Relaxed surfaces of Rh2Sn3S3 (R-3)

Miller indices refer to the conventional cell with roughly a = 12.3 Å, c = 15.1 Å. A slab's termination, or an adsorbate's site, needn't be the most stable one. Unless it was free, the lattice is the bulk crystal's, which may come from another functional.

A (10-11) slab (16 Rh, 24 S and 24 Sn atoms), relaxed in r2SCAN+rVV10 with the first 32 atoms held:
64
Lattice="8.7061 0 0 0.0039 8.7061 0 0 0 30.5013" pbc="T T F"
S 1.321 4.376 11.547
Sn 7.312 4.365 11.533
S 0.007 1.291 11.571
Sn 8.703 7.443 11.675
Rh 6.585 2.076 12.358
Rh 2.248 6.461 12.373
Rh 2.082 2.255 12.491
Rh 6.454 6.579 12.537
Sn 4.373 3.08 13.217
S 5.665 0.001 13.322
S 4.334 5.634 13.299
Sn 2.945 0.006 13.355
Sn 7.451 2.937 14.606
S 1.299 3.041 14.62
S 7.419 5.658 14.611
Sn 1.267 5.761 14.625
S 4.384 3.064 15.933
S 3.053 8.697 15.909
Sn 5.773 8.692 15.876
Sn 4.345 5.618 16.015
Rh 2.264 2.12 16.694
Rh 6.635 6.443 16.74
Rh 6.469 2.238 16.858
Rh 2.132 6.623 16.874
Sn 0.015 1.255 17.557
Sn 1.406 4.333 17.699
S 7.396 4.323 17.685
S 0.004 7.407 17.66
S 5.644 1.311 18.944
Sn 3.09 1.393 18.984
Sn 5.632 7.301 18.954
S 3.078 7.383 18.994
S 3.065 0.027 7.265
Sn 5.659 0.004 7.291
S 4.356 3.132 7.55
Sn 4.385 5.604 7.601
Rh 2.316 2.089 8.055
Rh 6.684 6.513 8.157
Rh 6.352 2.237 8.333
Rh 2.213 6.747 8.285
Sn 8.692 1.312 8.819
Sn 1.403 4.377 8.906
S 7.453 4.353 8.903
S 0.018 7.462 9.003
S 5.635 1.298 10.256
Sn 3.065 1.363 10.299
Sn 5.619 7.337 10.28
S 3.033 7.369 10.316
S 0.019 1.312 20.308
S 1.36 4.354 20.257
Sn 7.331 4.35 20.288
Sn 0.018 7.486 20.374
Rh 6.62 2.066 21.133
Rh 2.3 6.482 21.072
Rh 2.126 2.248 21.241
Rh 6.496 6.588 21.234
Sn 4.426 3.187 21.62
S 4.396 5.584 21.848
Sn 3.221 0.019 21.898
S 5.688 8.701 22.154
Sn 1.01 5.411 22.992
S 1.259 2.992 23.38
S 7.348 5.619 23.367
Sn 7.288 2.845 23.561

A (10-11) slab (16 Rh, 24 S and 24 Sn atoms), relaxed in r2SCAN+rVV10:
64
Lattice="8.7061 0 0 0.0039 8.7061 0 0 0 31.7819" pbc="T T F"
S 3.157 7.997 7.568
Sn 5.584 8.414 7.629
S 1.238 4.415 8.462
Sn 7.4 4.409 8.55
S 8.686 1.289 8.652
Sn 8.699 7.561 8.928
Rh 6.568 2.086 9.282
Rh 2.229 6.497 9.334
Rh 1.945 2.406 9.48
Rh 6.442 6.627 9.479
Sn 4.33 3.143 10.039
Sn 2.926 0.108 10.146
S 4.314 5.682 10.219
S 5.637 0.046 10.285
Sn 7.434 2.95 11.521
S 1.334 3.044 11.537
S 7.414 5.645 11.529
Sn 1.281 5.774 11.561
S 4.382 3.07 12.815
S 3.068 8.694 12.844
Sn 4.343 5.615 12.916
Sn 5.711 8.696 12.868
Rh 2.26 2.117 13.587
Rh 6.627 6.443 13.672
Rh 6.465 2.246 13.781
Rh 2.141 6.63 13.814
Sn 0.012 1.251 14.469
Sn 1.407 4.335 14.617
S 7.39 4.331 14.613
S 0.005 7.407 14.592
S 5.641 1.316 15.852
Sn 3.087 1.399 15.887
Sn 5.635 7.295 15.895
S 3.081 7.379 15.93
S 0.01 1.287 17.19
S 1.332 4.364 17.169
Sn 7.315 4.359 17.165
Sn 0.003 7.443 17.313
Rh 6.581 2.065 17.967
Rh 2.257 6.449 18.001
Rh 2.094 2.251 18.11
Rh 6.462 6.578 18.195
S 5.654 0.001 18.938
Sn 4.379 3.079 18.866
Sn 3.014 8.705 18.914
S 4.339 5.625 18.967
Sn 7.441 2.921 20.221
S 7.388 5.651 20.245
S 1.308 3.049 20.253
Sn 1.288 5.745 20.261
S 3.085 8.648 21.497
S 4.407 3.012 21.563
Sn 5.795 8.586 21.636
Sn 4.392 5.552 21.743
Rh 2.28 2.068 22.303
Rh 6.777 6.288 22.302
Rh 6.492 2.197 22.448
Rh 2.154 6.609 22.5
Sn 0.023 1.133 22.854
S 0.035 7.406 23.13
Sn 1.322 4.285 23.232
S 7.484 4.279 23.32
Sn 3.138 0.28 24.153
S 5.564 0.698 24.213

A (0001) slab (24 Rh, 36 S and 36 Sn atoms), relaxed in r2SCAN+rVV10:
96
Lattice="12.3151 0 0 -6.1575 10.6652 0 0 0 29.4215" pbc="T T F"
S 1.146 8.895 7.243
S -3.956 10.097 7.206
S 0.781 5.371 7.401
S 8.311 1.232 8.204
S 7.092 6.601 8.211
S 2.999 2.921 8.271
Rh -5.931 10.572 8.275
Rh 6.281 0.013 8.402
Rh 2.915 5.274 8.442
Rh 9.087 5.348 8.48
Sn -2.124 9.549 8.74
Sn -0.866 4.443 8.819
Sn 2.591 7.78 8.753
Sn 4.924 1.912 9.541
Sn 5.244 5.491 9.55
Sn 10.286 0.091 9.557
Sn 1.169 1.749 9.702
Sn 8.278 3.262 9.652
Sn 7.119 8.691 9.741
Sn -3.027 6.41 10.733
Sn 0.941 10.129 10.703
Sn 2.086 4.814 10.752
Rh 3.106 8.872 11.046
Rh -0.074 3.519 11.1
Rh 6.148 3.586 11.061
Rh -3.035 8.916 11.089
S 3.034 0.71 11.166
S 10.191 2.216 11.177
S 5.229 7.69 11.167
S 7.031 1.647 12.228
S 4.047 3.753 12.205
S -1.239 5.332 12.208
S 7.38 5.306 12.215
S 2.147 6.918 12.196
S -0.881 9.072 12.182
S 0.916 2.985 13.235
S -4.009 8.376 13.228
S 3.104 9.961 13.207
Rh 9.213 1.744 13.324
Rh 3.061 1.804 13.321
Rh 0.005 7.108 13.309
Rh 6.191 7.133 13.312
Sn 4.066 5.808 13.744
Sn 5.26 0.603 13.753
Sn 9.135 4.243 13.755
Sn -0.906 1.889 14.635
Sn 4.959 8.949 14.632
Sn -4.075 10.501 14.633
Sn 0.906 5.221 14.786
Sn -2.083 7.275 14.788
Sn 1.199 8.826 14.789
Sn 8.25 1.302 15.678
Sn 3.18 2.867 15.666
Sn 7.056 6.507 15.668
Rh 12.31 0.002 16.112
Rh -3.061 5.306 16.101
Rh 3.102 5.366 16.098
Rh -0.034 10.643 16.109
S -0.916 4.125 16.186
S 3.054 7.815 16.214
S -2.148 9.399 16.193
S 10.168 0.193 17.226
S 1.239 1.778 17.213
S 4.935 1.804 17.206
S 8.268 3.358 17.216
S 5.284 5.463 17.193
S 7.039 8.703 17.24
S 2.124 4.894 18.245
Rh 0.074 3.591 18.322
S -3.034 6.4 18.255
Rh -3.123 8.859 18.332
S 0.929 10.085 18.254
Rh 6.167 3.524 18.36
Rh 3.052 8.903 18.376
Sn 3.027 0.7 18.689
Sn 10.229 2.296 18.669
Sn 5.216 7.646 18.718
Sn -1.169 5.361 19.72
Sn -0.961 9.084 19.681
Sn 4.037 3.848 19.769
Sn 7.072 1.619 19.872
Sn 7.391 5.198 19.88
Sn 2.029 7.019 19.865
Sn 0.866 2.667 20.602
Sn -4.034 8.226 20.681
Sn 3.567 9.995 20.669
Rh 3.228 1.762 20.941
Rh 9.4 1.836 20.98
Rh 6.035 7.097 21.019
Rh -0.227 7.203 21.147
S 5.223 0.509 21.211
S 9.316 4.189 21.15
S 4.004 5.878 21.218
S -0.781 1.74 22.02
S -2.202 7.678 22.215
S 5.012 8.88 22.178

A (31-42) slab (32 Rh, 48 S and 48 Sn atoms), relaxed in r2SCAN+rVV10:
128
Lattice="8.7061 0 0 -0.0156 27.5275 0 0 0 25.3906" pbc="T T F"
Rh 6.706 10.662 7.376
S 4.556 10.2 7.539
Sn 1.288 15.084 7.912
Sn 3.158 1.234 8.066
S 5.732 1.238 8.096
S 0.135 5.801 8.067
S 7.32 14.978 8.135
Sn 4.304 19.437 8.198
Sn 0.25 24.249 8.184
S 1.148 18.36 8.529
Rh 2.17 6.775 8.627
Rh 3.003 11.376 8.572
Rh 6.896 6.983 8.727
S 4.322 16.986 8.679
Rh 2.036 20.491 8.674
S 5.495 23.06 8.721
S 3.242 4.706 8.753
Sn 5.681 4.757 8.753
Sn 1.562 9.286 8.845
S 7.634 9.264 8.793
Sn 7.417 18.476 8.79
Rh 6.422 20.802 8.771
Sn 2.939 22.931 8.767
Sn 5.721 26.299 8.871
Sn 0.067 3.406 8.981
Sn 4.502 7.894 8.963
Sn 7.242 12.607 8.964
S 1.179 12.666 8.985
S 8.641 21.722 9.042
S 3.085 26.358 9.001
Rh 6.512 2.644 9.876
Rh 6.418 16.416 9.898
Rh 2.219 16.625 9.856
Rh 2.337 2.854 9.966
S 0.005 25.008 10.656
Sn 4.366 11.341 10.765
S 5.614 20.487 10.926
Sn 1.416 6.691 11.009
S 7.451 6.76 10.962
Sn -0.009 16.009 10.975
Sn 2.954 20.461 10.999
S 4.366 2.201 11.06
Rh 2.055 12.355 11.239
Sn 5.593 23.864 11.21
Sn 1.29 0.928 11.31
S 1.276 10.07 11.342
Sn 7.463 10.127 11.321
Sn 3.075 14.719 11.285
S 3.05 23.81 11.272
Rh 2.137 26.046 11.25
Rh 6.65 26.214 11.313
S 7.449 0.96 11.439
Rh 6.562 12.505 11.422
S 4.412 8.777 11.472
S 5.624 14.755 11.477
Sn 8.666 22.452 11.51
S 1.313 4.258 11.741
Sn 7.311 4.289 11.741
S 2.994 18.014 11.699
Sn 5.682 18.013 11.749
S -0.002 13.499 11.94
Sn 4.359 27.177 11.893
Rh 6.495 8.163 12.611
Rh 6.401 21.914 12.649
Rh 2.286 8.364 12.741
Rh 2.192 22.115 12.779
Sn 4.327 3.1 13.497
S 8.689 16.778 13.451
Sn 3.005 12.264 13.642
Sn 1.375 25.989 13.65
S 7.373 26.019 13.65
S 5.692 12.263 13.691
Sn 0.021 7.826 13.88
S 3.062 15.523 13.913
S 4.275 21.501 13.919
S 1.253 1.79 13.952
Rh 2.124 17.773 13.968
S 7.41 20.207 14.049
Sn 7.412 1.822 14.081
Rh 2.037 4.063 14.078
Rh 6.549 4.232 14.14
S 5.637 6.467 14.118
Sn 5.611 15.558 14.105
Sn 1.224 20.15 14.07
Sn 3.093 6.413 14.18
Rh 6.632 17.922 14.152
S 4.336 0.549 14.331
Sn 5.733 9.816 14.392
Sn 8.695 14.268 14.416
S 1.235 23.517 14.429
Sn 7.27 23.586 14.382
S 3.073 9.79 14.465
Sn 4.321 18.937 14.625
S 8.681 5.27 14.735
Rh 6.349 27.423 15.425
Rh 2.19 0.106 15.515
Rh 6.468 13.652 15.535
Rh 2.268 13.861 15.493
S 0.046 8.555 16.348
S 5.601 3.919 16.389
S 7.508 17.611 16.406
Sn 1.445 17.67 16.427
Sn 4.184 22.384 16.428
Sn 8.62 26.871 16.41
Sn 2.966 3.978 16.519
Sn 7.125 20.991 16.546
Sn 5.747 7.347 16.624
Rh 2.265 9.476 16.62
Sn 1.269 11.801 16.601
S 1.052 21.014 16.597
Sn 3.006 25.52 16.638
S 5.445 25.572 16.637
S 3.192 7.217 16.67
Rh 6.651 9.786 16.716
S 4.365 13.291 16.712
Rh 1.791 23.294 16.664
Rh 5.684 18.901 16.818
Rh 6.517 23.503 16.764
S 7.539 11.918 16.862
Sn 8.437 6.029 17.207
Sn 4.382 10.84 17.192
S 2.97 1.512 17.295
Sn 5.544 1.516 17.324
S 1.367 15.299 17.255
S 8.552 24.477 17.324
Sn 7.398 15.193 17.479
S 4.131 20.077 17.851
Rh 1.981 19.615 18.014

A (31-42) slab (32 Rh, 48 S and 48 Sn atoms), relaxed in r2SCAN+rVV10:
128
Lattice="8.7061 0 0 -0.0156 27.5275 0 0 0 25.3906" pbc="T T F"
Rh 6.703 10.652 7.38
S 4.554 10.188 7.547
Sn 1.288 15.077 7.916
Sn 3.094 1.287 7.953
S 5.72 1.272 8.071
S 0.133 5.789 8.096
S 7.326 14.976 8.14
Sn 4.312 19.446 8.185
Sn 0.269 24.254 8.184
S 1.151 18.354 8.511
Rh 2.172 6.763 8.638
Rh 3.002 11.37 8.573
S 3.245 4.688 8.728
Rh 6.899 6.98 8.735
S 4.326 16.994 8.686
Rh 2.04 20.491 8.661
S 5.501 23.081 8.706
Sn 5.683 4.753 8.763
S 7.635 9.256 8.798
Sn 7.427 18.481 8.812
Rh 6.43 20.804 8.772
Sn 2.946 22.932 8.752
Sn 1.564 9.276 8.856
Sn 5.642 26.411 8.926
Sn 0.073 3.382 8.98
Sn 4.503 7.884 8.968
Sn 7.241 12.602 8.962
S 1.178 12.66 8.989
S 8.648 21.727 9.025
S 3.066 26.396 8.993
Rh 6.514 2.637 9.879
Rh 6.42 16.418 9.903
Rh 2.223 16.624 9.855
Rh 2.346 2.841 9.953
S 0.009 25.012 10.652
Sn 4.365 11.334 10.766
S 5.612 20.48 10.92
S 4.361 2.188 11.044
Sn 1.423 6.689 11.023
S 7.457 6.759 10.974
Sn -0.006 16.007 10.977
Sn 2.952 20.461 10.986
Rh 2.056 12.354 11.24
Sn 5.594 23.862 11.192
Sn 1.294 0.922 11.29
Sn 7.464 10.124 11.327
Sn 3.077 14.718 11.286
S 3.052 23.806 11.261
Rh 2.143 26.043 11.254
Rh 6.647 26.217 11.314
S 7.453 0.962 11.445
S 1.277 10.068 11.351
Rh 6.562 12.502 11.422
S 4.412 8.773 11.48
S 5.625 14.754 11.478
Sn 8.667 22.453 11.498
Sn 7.322 4.284 11.745
S 2.991 18.012 11.697
Sn 5.675 18.012 11.75
S 1.323 4.262 11.762
S -0.003 13.498 11.939
Sn 4.352 27.177 11.929
Rh 6.494 8.163 12.623
Rh 6.4 21.913 12.635
Rh 2.286 8.365 12.756
Rh 2.192 22.115 12.768
Sn 4.334 3.1 13.461
S 8.69 16.779 13.452
Sn 3.012 12.266 13.641
Sn 1.365 25.994 13.646
S 7.363 26.015 13.629
S 5.696 12.265 13.693
S 1.249 1.788 13.946
Sn 0.02 7.824 13.893
S 3.062 15.524 13.913
S 4.275 21.504 13.91
Rh 2.125 17.775 13.969
S 7.41 20.209 14.04
Sn 7.409 1.828 14.101
Rh 2.04 4.061 14.077
Rh 6.544 4.234 14.137
S 5.635 6.472 14.13
Sn 5.61 15.559 14.105
Sn 1.223 20.153 14.063
Sn 3.093 6.416 14.199
Rh 6.631 17.923 14.15
S 4.341 0.562 14.347
Sn 5.734 9.816 14.405
Sn 8.693 14.27 14.414
S 1.23 23.519 14.417
Sn 7.264 23.588 14.367
S 3.075 9.797 14.471
Sn 4.321 18.943 14.625
S 8.677 5.266 14.738
Rh 6.341 27.437 15.437
Rh 2.188 0.112 15.511
Rh 6.464 13.653 15.535
Rh 2.267 13.86 15.488
S 5.621 3.881 16.397
S 0.038 8.55 16.366
S 7.509 17.618 16.402
Sn 1.446 17.676 16.429
Sn 4.183 22.393 16.423
Sn 8.614 26.895 16.411
Sn 3.045 3.866 16.464
Sn 7.122 21.001 16.535
Sn 5.74 7.346 16.639
Rh 2.256 9.474 16.619
Sn 1.259 11.797 16.578
S 1.052 21.021 16.592
Sn 3.004 25.524 16.627
S 3.186 7.196 16.684
Rh 6.647 9.787 16.73
S 4.361 13.284 16.704
Rh 1.788 23.297 16.655
S 5.441 25.589 16.663
Rh 5.685 18.907 16.818
Rh 6.514 23.514 16.753
S 7.535 11.923 16.88
Sn 8.418 6.023 17.206
Sn 4.375 10.832 17.205
S 2.982 1.477 17.32
S 1.361 15.301 17.251
S 8.553 24.489 17.295
Sn 5.608 1.463 17.437
Sn 7.399 15.201 17.475
S 4.132 20.089 17.844
Rh 1.983 19.625 18.011

A (01-12) slab (16 Rh, 24 S and 24 Sn atoms), relaxed in r2SCAN+rVV10 with the first 24 atoms held:
64
Lattice="8.7061 0 0 0 12.3151 0 0 0 25.8147" pbc="T T F"
Rh 6.585 9.225 11.125
Rh 6.632 3.058 11.158
Rh 2.082 9.257 11.347
Rh 2.129 3.09 11.379
Sn 5.769 5.26 12.136
S 3.049 5.239 12.164
S 1.321 11.425 12.178
Sn 7.312 11.427 12.16
Sn 4.373 9.328 12.443
S 0 3.089 12.49
Sn 5.628 2.1 13.33
Sn 7.451 8.244 13.325
S 3.074 2.13 13.416
S 1.299 8.308 13.408
Rh 2.248 0 14.236
Sn 0.015 4.969 14.222
Rh 2.264 6.19 14.223
S 4.334 11.076 14.306
Sn 8.703 1.189 14.437
Rh 6.469 6.158 14.423
S 4.384 7.397 14.353
Rh 6.454 12.282 14.436
S 5.644 4.028 15.243
S 7.419 10.165 15.251
Sn 7.334 2.006 7.19
Sn 5.689 8.166 7.239
S 3.124 8.218 7.349
S 1.227 2.04 7.374
Rh 2.243 0.018 8.182
Rh 2.314 6.146 8.188
Sn 8.702 11.16 8.236
S 4.291 4.89 8.273
S 4.348 0.981 8.468
Rh 6.329 6.032 8.539
Sn 8.666 6.995 8.474
Rh 6.428 12.241 8.525
S 7.418 3.926 9.034
Sn 1.29 3.949 9.089
Sn 3.088 10.124 9.112
S 5.629 10.088 9.05
Sn 4.336 2.964 10.008
S 0.003 9.125 9.984
S 7.438 0.913 10.307
Sn 1.413 0.911 10.389
Sn 2.983 7.065 10.41
S 5.633 7.13 10.356
Sn 3.098 4.047 15.271
Sn 1.284 10.2 15.267
S 0.018 3.074 16.148
Sn 4.395 9.131 16.285
S 5.65 0.866 16.545
Sn 1.396 6.988 16.545
S 7.408 7.032 16.497
Sn 2.933 0.819 16.58
Rh 6.588 3.163 17.165
Rh 6.848 9.251 17.25
Rh 2.075 3.157 17.405
Rh 2.053 9.289 17.454
Sn 4.387 3.155 18.345
S 3.11 11.307 18.328
S 1.376 5.246 18.359
Sn 7.449 5.254 18.443
S 0.044 9.451 18.402
Sn 5.684 11.377 18.405

A (10-11) slab (32 Rh, 48 S and 48 Sn atoms), relaxed in r2SCAN+rVV10:
128
Lattice="8.7061 0 0 -0.0078 17.4123 0 0 0 31.8024" pbc="T T F"
Sn 7.381 3.009 6.91
S 1.373 3.014 7.061
S 7.443 5.642 7.196
Sn 1.196 5.424 7.433
S 4.41 7.474 8.423
Sn 4.436 1.301 8.625
Sn 4.423 10.009 8.568
S 4.409 16.155 8.603
S 1.267 8.791 8.699
S 1.283 17.386 8.684
Sn 7.572 0.006 8.888
Sn 7.521 8.808 8.937
Rh 2.139 2.15 9.219
Rh 6.675 2.318 9.345
Rh 6.502 6.519 9.327
Rh 2.32 6.663 9.372
Rh 2.12 10.81 9.411
Rh 6.407 15.224 9.427
Rh 2.358 15.449 9.547
Rh 6.532 10.991 9.664
Sn 3.175 4.361 10.087
S 0.013 11.827 10.125
S 0.032 3.082 10.194
S 5.705 4.395 10.193
Sn 3.1 13.069 10.163
Sn 0.039 14.466 10.212
Sn 0.027 5.815 10.324
S 5.645 13.138 10.316
Sn 2.894 1.257 11.512
S 5.623 1.272 11.543
S 3.026 7.368 11.525
Sn 5.727 7.427 11.557
Sn 2.996 9.944 11.579
S 5.656 9.989 11.565
S 3.014 16.062 11.593
Sn 5.708 16.16 11.639
Sn 8.697 11.656 12.728
Sn 8.676 2.93 12.754
S 3.067 4.316 12.823
S 8.69 14.362 12.818
Sn 5.622 4.357 12.92
S 8.697 5.647 12.858
S 3.064 13.03 12.895
Sn 5.616 13.069 12.983
Rh 2.118 6.438 13.613
Rh 2.11 15.144 13.637
Rh 6.434 2.063 13.661
Rh 6.451 10.774 13.677
Rh 2.22 2.233 13.766
Rh 6.618 6.568 13.809
Rh 2.224 10.946 13.797
Rh 6.627 15.277 13.845
Sn 1.248 8.689 14.482
Sn 1.238 17.393 14.486
S 7.406 0.004 14.608
S 4.312 1.306 14.596
Sn 4.329 7.301 14.625
S 7.403 8.697 14.593
S 4.33 10.023 14.629
Sn 4.324 15.985 14.673
S 1.306 3.059 15.847
Sn 7.307 3.077 15.869
Sn 1.382 5.625 15.914
S 7.384 5.631 15.933
S 1.302 11.769 15.87
Sn 7.305 11.776 15.889
Sn 1.379 14.323 15.934
S 7.381 14.342 15.955
Sn 4.363 1.416 17.13
S 4.357 7.378 17.173
S 1.284 8.703 17.21
Sn 4.358 10.1 17.177
S 4.375 16.095 17.207
S 1.281 17.396 17.194
Sn 7.449 0.007 17.317
Sn 7.439 8.712 17.32
Rh 2.06 2.124 17.958
Rh 6.462 6.455 18.005
Rh 2.069 10.833 17.993
Rh 6.467 15.168 18.036
Rh 2.236 6.626 18.126
Rh 2.253 15.337 18.142
Rh 6.577 2.257 18.166
Rh 6.569 10.963 18.189
Sn 3.07 4.332 18.819
S 5.622 4.371 18.908
S 8.696 11.754 18.944
Sn 3.065 13.043 18.883
S 8.703 3.038 18.984
S 5.62 13.084 18.979
Sn 0.01 14.47 19.049
Sn 8.696 5.744 19.074
Sn 2.978 1.24 20.164
S 5.673 1.338 20.209
S 3.03 7.412 20.237
Sn 5.69 7.456 20.224
Sn 2.96 9.974 20.246
S 5.661 10.032 20.277
S 3.064 16.129 20.259
Sn 5.793 16.143 20.291
S 3.041 4.263 21.486
Sn 8.66 11.585 21.478
Sn 8.648 2.935 21.59
Sn 5.586 4.331 21.64
S 2.982 13.005 21.609
S 8.655 14.319 21.609
S 8.674 5.573 21.677
Sn 5.512 13.039 21.715
Rh 2.154 6.409 22.139
Rh 6.328 1.952 22.255
Rh 2.28 2.177 22.376
Rh 6.566 6.59 22.391
Rh 6.367 10.737 22.43
Rh 2.185 10.882 22.475
Rh 2.012 15.083 22.458
Rh 6.548 15.251 22.583
Sn 1.166 8.593 22.866
Sn 1.114 17.395 22.914
S 7.404 0.014 23.119
S 7.42 8.61 23.103
S 4.277 1.245 23.2
Sn 4.264 7.391 23.234
Sn 4.251 16.1 23.177
S 4.277 9.927 23.38
Sn 7.49 11.977 24.369
S 1.243 11.758 24.606
S 7.314 14.387 24.742
Sn 1.305 14.392 24.893
